Relaxed structures from a DFT study of the reaction SiHCl3(g) → SiCl3* + H* (dissociative adsorption; SiCl3 goes to the Si rest atom and H to the Si adatom) at an adatom and the nearest rest atom (bare Si and bare Si) on clean Si(111)-2×2 with adatoms

They can include metastable forms, forms that only their symmetry keeps from distorting, and reference structures, such as a clean host or a free molecule. Many lattices were held, and may come from another functional. Learned potentials proposed many of the starting structures, and made any amorphous part.

A slab (3 Cl, 13 H and 100 Si atoms), relaxed in r2SCAN+rVV10 with the first 36 atoms held:
116
Lattice="13.3149 0 0 6.6575 11.5311 0 0 0 30" pbc="T T F"
H 0 0 6
H 6.657 0 6
H 3.329 1.922 6
H 9.986 1.922 6
H 6.658 3.844 6
H 13.315 3.844 6
H 3.329 5.766 6
H 9.986 5.766 6
H 6.657 7.687 6
H 13.315 7.687 6
H 9.986 9.609 6
H 16.644 9.609 6
Si 0 0 7.49
Si 6.657 0 7.49
Si 3.329 1.922 7.49
Si 9.986 1.922 7.49
Si 6.658 3.844 7.49
Si 13.315 3.844 7.49
Si 3.329 5.766 7.49
Si 9.986 5.766 7.49
Si 6.657 7.687 7.49
Si 13.315 7.687 7.49
Si 9.986 9.609 7.49
Si 16.644 9.609 7.49
Si 2.219 0 8.275
Si 8.877 0 8.275
Si 5.548 1.922 8.275
Si 12.205 1.922 8.275
Si 2.219 3.844 8.275
Si 8.877 3.844 8.275
Si 5.548 5.766 8.275
Si 12.205 5.766 8.275
Si 8.877 7.687 8.275
Si 15.534 7.687 8.275
Si 5.548 9.609 8.275
Si 12.205 9.609 8.275
Si 2.216 0.006 10.635
Si 5.549 1.922 10.587
Si 12.213 1.921 10.636
Si 2.217 3.837 10.636
Si 8.875 3.85 10.635
Si 5.557 5.765 10.636
Si 12.208 5.765 10.587
Si 8.875 7.681 10.636
Si 15.532 7.693 10.635
Si 5.548 9.608 10.587
Si 12.214 9.609 10.636
Si 15.531 11.525 10.636
Si 4.451 0.021 11.392
Si 7.745 1.922 11.391
Si 4.452 3.822 11.392
Si 11.11 3.864 11.392
Si 14.403 5.765 11.392
Si 4.451 7.707 11.392
Si 11.11 7.666 11.392
Si 7.744 9.608 11.391
Si 17.766 11.509 11.392
Si 1.111 1.921 11.457
Si 7.769 5.766 11.457
Si 14.426 9.608 11.457
Si 4.478 0.064 13.743
Si 7.694 1.922 13.743
Si 4.479 3.776 13.744
Si 11.136 3.908 13.744
Si 14.353 5.766 13.744
Si 11.138 7.619 13.743
Si 4.478 7.752 13.744
Si 7.694 9.608 13.743
Si 17.795 11.462 13.745
Si 1.111 1.921 13.832
Si 7.77 5.766 13.831
Si 14.427 9.609 13.83
Si 9.99 1.919 14.169
Si 3.333 5.763 14.17
Si 9.99 9.606 14.168
Si 3.323 1.921 14.65
Si 13.322 3.838 14.65
Si 6.665 3.851 14.648
Si 6.664 7.681 14.649
Si 13.323 7.693 14.65
Si 13.321 11.525 14.648
Si 0.007 0.005 14.652
Si 9.982 5.764 14.651
Si 16.638 9.608 14.651
Si 9.99 1.926 16.442
Si 3.33 5.769 16.443
Si 9.986 9.614 16.439
Si 6.589 0.122 17.048
Si 6.589 3.72 17.049
Si 3.476 1.922 17.052
Si 13.246 3.972 17.052
Si 10.135 5.768 17.052
Si 13.245 7.564 17.051
Si 6.588 7.814 17.051
Si 16.791 9.61 17.053
Si 6.59 11.407 17.052
Si 8.936 0.095 17.561
Si 12.102 1.923 17.561
Si 8.935 3.751 17.565
Si 2.277 3.939 17.565
Si 5.442 5.766 17.563
Si 15.592 7.594 17.566
Si 8.934 7.783 17.561
Si 12.097 9.608 17.561
Si 8.937 11.436 17.57
Si 5.553 1.922 18.16
Si 12.209 5.769 18.166
Si 5.551 9.61 18.164
Si 9.994 1.921 18.843
Si 3.333 5.766 18.845
Si 9.998 9.605 18.843
Cl 14.291 9.718 20.506
H 7.403 1.039 20.825
Si 13.658 11.358 21.543
Cl 11.638 11.294 21.732
Cl 14.5 11.323 23.387

A slab (3 Cl, 13 H and 100 Si atoms), relaxed in r2SCAN+rVV10 with the first 36 atoms held:
116
Lattice="13.3149 0 0 6.6575 11.5311 0 0 0 30" pbc="T T F"
H 0 0 6
H 6.657 0 6
H 3.329 1.922 6
H 9.986 1.922 6
H 6.658 3.844 6
H 13.315 3.844 6
H 3.329 5.766 6
H 9.986 5.766 6
H 6.657 7.687 6
H 13.315 7.687 6
H 9.986 9.609 6
H 16.644 9.609 6
Si 0 0 7.49
Si 6.657 0 7.49
Si 3.329 1.922 7.49
Si 9.986 1.922 7.49
Si 6.658 3.844 7.49
Si 13.315 3.844 7.49
Si 3.329 5.766 7.49
Si 9.986 5.766 7.49
Si 6.657 7.687 7.49
Si 13.315 7.687 7.49
Si 9.986 9.609 7.49
Si 16.644 9.609 7.49
Si 2.219 0 8.275
Si 8.877 0 8.275
Si 5.548 1.922 8.275
Si 12.205 1.922 8.275
Si 2.219 3.844 8.275
Si 8.877 3.844 8.275
Si 5.548 5.766 8.275
Si 12.205 5.766 8.275
Si 8.877 7.687 8.275
Si 15.534 7.687 8.275
Si 5.548 9.609 8.275
Si 12.205 9.609 8.275
Si 2.213 0.005 10.638
Si 5.543 1.922 10.582
Si 12.208 1.922 10.635
Si 8.877 3.85 10.635
Si 15.529 3.838 10.638
Si 5.555 5.768 10.638
Si 12.21 5.77 10.583
Si 8.875 7.683 10.639
Si 15.532 7.691 10.639
Si 5.55 9.604 10.583
Si 12.213 9.607 10.638
Si 15.534 11.525 10.635
Si 4.449 0.019 11.39
Si 7.733 1.922 11.377
Si 4.45 3.825 11.39
Si 11.116 3.876 11.386
Si 14.4 5.765 11.401
Si 4.45 7.709 11.4
Si 11.109 7.666 11.399
Si 7.742 9.608 11.4
Si 17.772 11.498 11.386
Si 14.42 1.922 11.454
Si 7.769 5.765 11.454
Si 14.427 9.609 11.454
Si 4.479 0.056 13.745
Si 7.712 1.922 13.716
Si 4.48 3.79 13.744
Si 11.131 3.908 13.727
Si 17.79 11.468 13.727
Si 14.403 1.922 13.828
Si 7.777 5.777 13.828
Si 14.343 5.756 13.758
Si 11.132 7.615 13.755
Si 17.786 7.762 13.756
Si 7.686 9.616 13.757
Si 14.434 9.599 13.828
Si 9.996 1.922 14.147
Si 16.64 5.771 14.178
Si 9.983 9.603 14.179
Si 3.311 1.923 14.606
Si 6.677 3.85 14.621
Si 13.334 11.525 14.622
Si 13.309 0.008 14.67
Si 13.307 3.833 14.671
Si 9.982 5.756 14.668
Si 6.658 7.681 14.656
Si 13.318 7.693 14.657
Si 16.638 9.622 14.669
Si 9.991 1.924 16.379
Si 16.628 5.782 16.454
Si 9.971 9.601 16.454
Si 6.696 0.008 17.02
Si 3.326 1.925 16.999
Si 6.694 3.838 17.019
Si 13.198 3.938 17.078
Si 10.12 5.738 17.074
Si 13.241 7.552 17.063
Si 6.584 7.824 17.062
Si 16.78 9.64 17.075
Si 19.854 11.438 17.078
Si 9.019 0.181 17.641
Si 11.989 1.923 17.643
Si 9.017 3.665 17.64
Si 15.547 3.973 17.586
Si 5.422 5.788 17.584
Si 15.588 7.614 17.574
Si 8.93 7.764 17.573
Si 12.08 9.589 17.585
Si 8.888 11.407 17.587
Si 5.549 1.923 17.716
Si 12.199 5.763 18.173
Si 18.857 9.613 18.174
Si 16.634 5.777 18.867
Si 9.976 9.6 18.867
Si 9.987 1.924 19.063
Si 5.541 1.932 20.057
H 9.963 1.925 20.558
Cl 6.5 0.292 20.828
Cl 3.632 1.925 20.809
Cl 6.484 3.591 20.81

A slab (3 Cl, 13 H and 100 Si atoms), relaxed in r2SCAN+rVV10 with the first 36 atoms held:
116
Lattice="13.3149 0 0 6.6575 11.5311 0 0 0 30" pbc="T T F"
H 0 0 6
H 6.657 0 6
H 3.329 1.922 6
H 9.986 1.922 6
H 6.658 3.844 6
H 13.315 3.844 6
H 3.329 5.766 6
H 9.986 5.766 6
H 6.657 7.687 6
H 13.315 7.687 6
H 9.986 9.609 6
H 16.644 9.609 6
Si 0 0 7.49
Si 6.657 0 7.49
Si 3.329 1.922 7.49
Si 9.986 1.922 7.49
Si 6.658 3.844 7.49
Si 13.315 3.844 7.49
Si 3.329 5.766 7.49
Si 9.986 5.766 7.49
Si 6.657 7.687 7.49
Si 13.315 7.687 7.49
Si 9.986 9.609 7.49
Si 16.644 9.609 7.49
Si 2.219 0 8.275
Si 8.877 0 8.275
Si 5.548 1.922 8.275
Si 12.205 1.922 8.275
Si 2.219 3.844 8.275
Si 8.877 3.844 8.275
Si 5.548 5.766 8.275
Si 12.205 5.766 8.275
Si 8.877 7.687 8.275
Si 15.534 7.687 8.275
Si 5.548 9.609 8.275
Si 12.205 9.609 8.275
Si 2.215 0.007 10.636
Si 5.548 1.923 10.587
Si 12.212 1.922 10.636
Si 2.215 3.838 10.635
Si 8.874 3.851 10.636
Si 5.556 5.766 10.636
Si 12.206 5.766 10.587
Si 8.873 7.682 10.635
Si 15.53 7.694 10.635
Si 5.547 9.609 10.587
Si 12.212 9.61 10.635
Si 15.53 11.526 10.636
Si 4.45 0.022 11.391
Si 7.743 1.923 11.392
Si 4.45 3.824 11.391
Si 11.108 3.864 11.392
Si 14.401 5.766 11.391
Si 4.45 7.708 11.392
Si 11.108 7.667 11.391
Si 7.742 9.609 11.391
Si 17.765 11.51 11.392
Si 1.109 1.922 11.457
Si 7.768 5.767 11.457
Si 14.425 9.61 11.456
Si 4.475 0.066 13.743
Si 7.691 1.924 13.745
Si 4.477 3.779 13.742
Si 11.134 3.91 13.745
Si 14.35 5.766 13.742
Si 11.134 7.622 13.742
Si 4.476 7.753 13.743
Si 7.69 9.61 13.742
Si 17.791 11.465 13.744
Si 14.423 1.923 13.831
Si 7.768 5.768 13.831
Si 14.424 9.61 13.83
Si 9.986 1.922 14.17
Si 3.329 5.765 14.168
Si 9.985 9.609 14.167
Si 3.32 1.923 14.647
Si 13.319 3.839 14.65
Si 6.662 3.853 14.648
Si 6.661 7.683 14.65
Si 13.319 7.694 14.647
Si 16.636 9.609 14.649
Si 13.318 11.526 14.649
Si 0.004 0.006 14.652
Si 9.98 5.767 14.651
Si 9.983 1.928 16.445
Si 16.643 5.767 16.441
Si 9.983 9.617 16.437
Si 6.585 0.124 17.049
Si 3.469 1.925 17.048
Si 6.584 3.723 17.049
Si 13.241 7.565 17.047
Si 13.241 3.974 17.052
Si 10.132 5.77 17.052
Si 6.584 7.816 17.052
Si 16.788 9.611 17.05
Si 19.899 11.408 17.053
Si 8.932 0.095 17.565
Si 12.097 1.925 17.563
Si 8.93 3.754 17.566
Si 15.588 3.941 17.565
Si 5.437 5.769 17.565
Si 15.588 7.594 17.556
Si 8.931 7.786 17.56
Si 12.093 9.609 17.56
Si 8.932 11.439 17.567
Si 5.545 1.925 18.155
Si 12.206 5.771 18.167
Si 18.86 9.611 18.167
Si 9.991 1.924 18.847
Si 16.641 5.77 18.843
Si 9.994 9.609 18.841
H 7.229 0.598 20.525
Cl 14.294 9.277 20.517
Si 13.683 10.995 21.432
Cl 11.712 10.84 21.898
Cl 14.759 11.251 23.132

A slab (3 Cl, 13 H and 100 Si atoms), relaxed in r2SCAN+rVV10 with the first 36 atoms held:
116
Lattice="13.3149 0 0 6.6575 11.5311 0 0 0 30" pbc="T T F"
H 0 0 6
H 6.657 0 6
H 3.329 1.922 6
H 9.986 1.922 6
H 6.658 3.844 6
H 13.315 3.844 6
H 3.329 5.766 6
H 9.986 5.766 6
H 6.657 7.687 6
H 13.315 7.687 6
H 9.986 9.609 6
H 16.644 9.609 6
Si 0 0 7.49
Si 6.657 0 7.49
Si 3.329 1.922 7.49
Si 9.986 1.922 7.49
Si 6.658 3.844 7.49
Si 13.315 3.844 7.49
Si 3.329 5.766 7.49
Si 9.986 5.766 7.49
Si 6.657 7.687 7.49
Si 13.315 7.687 7.49
Si 9.986 9.609 7.49
Si 16.644 9.609 7.49
Si 2.219 0 8.275
Si 8.877 0 8.275
Si 5.548 1.922 8.275
Si 12.205 1.922 8.275
Si 2.219 3.844 8.275
Si 8.877 3.844 8.275
Si 5.548 5.766 8.275
Si 12.205 5.766 8.275
Si 8.877 7.687 8.275
Si 15.534 7.687 8.275
Si 5.548 9.609 8.275
Si 12.205 9.609 8.275
Si 2.216 0.006 10.635
Si 5.547 1.923 10.587
Si 12.213 1.922 10.635
Si 2.216 3.838 10.635
Si 8.874 3.851 10.635
Si 5.556 5.766 10.635
Si 12.207 5.766 10.588
Si 8.874 7.682 10.635
Si 15.532 7.693 10.635
Si 5.547 9.608 10.588
Si 12.213 9.609 10.635
Si 15.53 11.525 10.635
Si 4.451 0.02 11.391
Si 7.743 1.923 11.39
Si 4.451 3.825 11.391
Si 11.109 3.865 11.392
Si 14.402 5.766 11.393
Si 4.451 7.707 11.394
Si 11.109 7.667 11.393
Si 7.743 9.609 11.392
Si 17.765 11.51 11.392
Si 1.11 1.922 11.456
Si 7.768 5.767 11.456
Si 14.426 9.608 11.456
Si 4.478 0.064 13.742
Si 7.692 1.922 13.741
Si 4.48 3.779 13.741
Si 11.135 3.91 13.744
Si 14.353 5.766 13.744
Si 11.137 7.622 13.745
Si 4.478 7.752 13.746
Si 7.693 9.609 13.744
Si 17.793 11.464 13.744
Si 1.109 1.922 13.83
Si 7.77 5.768 13.83
Si 14.427 9.607 13.829
Si 9.987 1.921 14.165
Si 3.332 5.764 14.174
Si 9.988 9.608 14.173
Si 3.323 1.922 14.641
Si 13.32 3.838 14.649
Si 6.665 3.853 14.645
Si 13.321 11.523 14.646
Si 0.005 0.006 14.651
Si 9.981 5.766 14.652
Si 6.663 7.681 14.651
Si 13.322 7.693 14.651
Si 16.638 9.608 14.651
Si 9.978 1.927 16.436
Si 16.641 5.767 16.448
Si 9.984 9.616 16.445
Si 6.59 0.119 17.043
Si 3.474 1.925 17.036
Si 6.588 3.726 17.044
Si 13.242 3.969 17.051
Si 10.132 5.771 17.053
Si 13.241 7.562 17.054
Si 6.585 7.815 17.054
Si 16.792 9.61 17.053
Si 19.899 11.411 17.051
Si 12.089 1.925 17.55
Si 8.934 0.095 17.561
Si 8.931 3.753 17.563
Si 2.272 3.936 17.567
Si 5.438 5.767 17.567
Si 15.588 7.593 17.568
Si 8.931 7.787 17.568
Si 12.096 9.61 17.567
Si 8.929 11.444 17.567
Si 5.555 1.922 18.138
Si 12.208 5.764 18.167
Si 5.551 9.614 18.167
Si 9.987 1.923 18.839
Si 3.329 5.761 18.852
Si 9.986 9.618 18.85
H 3.357 1.961 19.989
Cl 13.85 1.858 20.607
Si 2.493 1.902 21.174
Cl 2.913 0.219 22.23
Cl 2.811 3.543 22.327
